Relaxed structures: I4/mmm In(101) on I-42d AgInS2(101)

8 cells of In(101) on 2 of AgInS2(101), with [10-1] along [010]; the film is strained by +2.0% and −4.2% in the plane and +2.2% along its normal. The learned potential PET-MAD placed the film on the substrate, for up to three pairs of terminations. DFT then relaxed up to 6 Å on each side of the interface, with the rest of the substrate held and the rest of the film rigid, and the same atoms of each slab alone.

The interface (Ag20In60S40), relaxed in r2SCAN+rVV10:
120
Lattice="5.8769 0 0 0 12.673 0 0 0 51.2" pbc="T T F"
S 1.343 4.84 6.73
S 4.282 11.176 6.73
S 4.412 2.443 7.636
S 1.473 8.779 7.636
In 3.315 0.31 7.933
In 0.377 6.646 7.933
In 2.949 4.234 8.448
In 0.01 10.57 8.448
S 4.25 6.24 9.243
S 1.311 12.576 9.243
Ag 5.675 1.953 9.753
Ag 2.737 8.29 9.753
S 1.563 3.679 10.464
S 4.501 10.016 10.464
Ag 0.02 5.591 11.083
Ag 2.958 11.927 11.083
S 4.408 1.238 11.835
S 1.469 7.574 11.835
In 2.938 3.134 12.433
In 0 9.471 12.433
S 4.348 5.059 13.084
S 1.409 11.396 13.084
In 0 0.647 13.734
In 2.938 6.984 13.734
S 1.469 2.544 14.332
S 4.408 8.881 14.332
Ag 0 4.497 15.036
Ag 2.938 10.833 15.036
S 4.468 0.085 15.687
S 1.529 6.422 15.687
Ag 2.938 2.01 16.338
Ag 0 8.347 16.338
S 4.408 3.963 17.042
S 1.469 10.299 17.042
In 2.938 5.86 17.639
In 0 12.196 17.639
S 1.409 1.448 18.29
S 4.348 7.785 18.29
In 0 3.373 18.941
In 2.938 9.709 18.941
S 1.469 5.27 19.539
S 4.408 11.606 19.539
Ag 2.938 0.886 20.243
Ag 0 7.222 20.243
S 4.468 2.811 20.894
S 1.529 9.147 20.894
Ag 2.938 4.735 21.544
Ag 0 11.072 21.544
S 1.469 0.352 22.249
S 4.408 6.688 22.249
In 0 2.248 22.846
In 2.938 8.585 22.846
S 1.409 4.173 23.497
S 4.348 10.51 23.497
In 0 6.098 24.148
In 2.938 12.435 24.148
S 4.408 1.658 24.745
S 1.469 7.995 24.745
Ag 2.938 3.611 25.45
Ag 0 9.948 25.45
S 4.468 5.536 26.1
S 1.529 11.872 26.1
Ag 5.777 1.057 26.823
Ag 2.873 7.399 26.784
S 1.455 3.002 27.404
S 4.363 9.379 27.365
In 5.828 4.859 28.046
In 2.912 11.262 28.042
S 1.409 6.756 28.733
S 4.348 0.446 28.826
In 5.84 8.698 29.228
In 2.908 2.408 29.346
S 4.278 4.4 29.932
S 1.393 10.631 29.908
Ag 2.431 6.211 31.016
S 4.318 8.075 31.037
Ag 5.572 12.337 30.991
S 1.242 1.856 31.062
Ag 0.43 4.233 31.628
Ag 3.237 10.319 31.749
In 5.316 6.432 32.993
In 1.245 11.543 33.406
In 4.18 12.523 33.386
In 1.961 2.025 33.561
In 2.468 5.117 33.586
In 1.979 8.262 33.586
In 4.835 3.018 33.795
In 4.939 9.384 33.857
In 0.946 0.324 36.25
In 0.931 6.654 36.206
In 1.002 3.523 36.308
In 3.972 5.082 36.336
In 3.927 11.379 36.283
In 1 9.869 36.428
In 3.892 1.806 36.515
In 3.817 8.172 36.461
In 2.69 0.296 39.069
In 5.629 1.881 39.069
In 2.69 3.465 39.069
In 5.629 5.049 39.069
In 2.69 6.633 39.069
In 5.629 8.217 39.069
In 2.69 9.801 39.069
In 5.629 11.385 39.069
In 4.462 0.275 41.762
In 1.523 1.859 41.762
In 4.462 3.443 41.762
In 1.523 5.027 41.762
In 4.462 6.611 41.762
In 1.523 8.195 41.762
In 4.462 9.78 41.762
In 1.523 11.364 41.762
In 0.317 0.273 44.501
In 3.255 1.857 44.501
In 0.317 3.441 44.501
In 3.255 5.025 44.501
In 0.317 6.609 44.501
In 3.255 8.193 44.501
In 0.317 9.777 44.501
In 3.255 11.361 44.501

The strained slab of I4/mmm In(101) alone (In40), relaxed in r2SCAN+rVV10:
40
Lattice="5.8769 0 0 0 12.673 0 0 0 24" pbc="T T F"
In 4.992 0.319 6.462
In 2.053 1.903 6.462
In 4.992 3.487 6.462
In 2.053 5.072 6.462
In 4.992 6.656 6.462
In 2.053 8.24 6.462
In 4.992 9.824 6.462
In 2.053 11.408 6.462
In 0.809 0.319 9.267
In 3.747 1.903 9.267
In 0.809 3.487 9.267
In 3.747 5.072 9.267
In 0.809 6.656 9.267
In 3.747 8.24 9.267
In 0.809 9.824 9.267
In 3.747 11.408 9.267
In 2.648 0.336 11.995
In 5.587 1.92 11.995
In 2.648 3.504 11.995
In 5.587 5.088 11.995
In 2.648 6.672 11.995
In 5.587 8.257 11.995
In 2.648 9.841 11.995
In 5.587 11.425 11.995
In 4.419 0.315 14.688
In 1.481 1.899 14.688
In 4.419 3.483 14.688
In 1.481 5.067 14.688
In 4.419 6.651 14.688
In 1.481 8.235 14.688
In 4.419 9.819 14.688
In 1.481 11.403 14.688
In 0.275 0.312 17.428
In 3.213 1.896 17.428
In 0.275 3.48 17.428
In 3.213 5.064 17.428
In 0.275 6.649 17.428
In 3.213 8.233 17.428
In 0.275 9.817 17.428
In 3.213 11.401 17.428
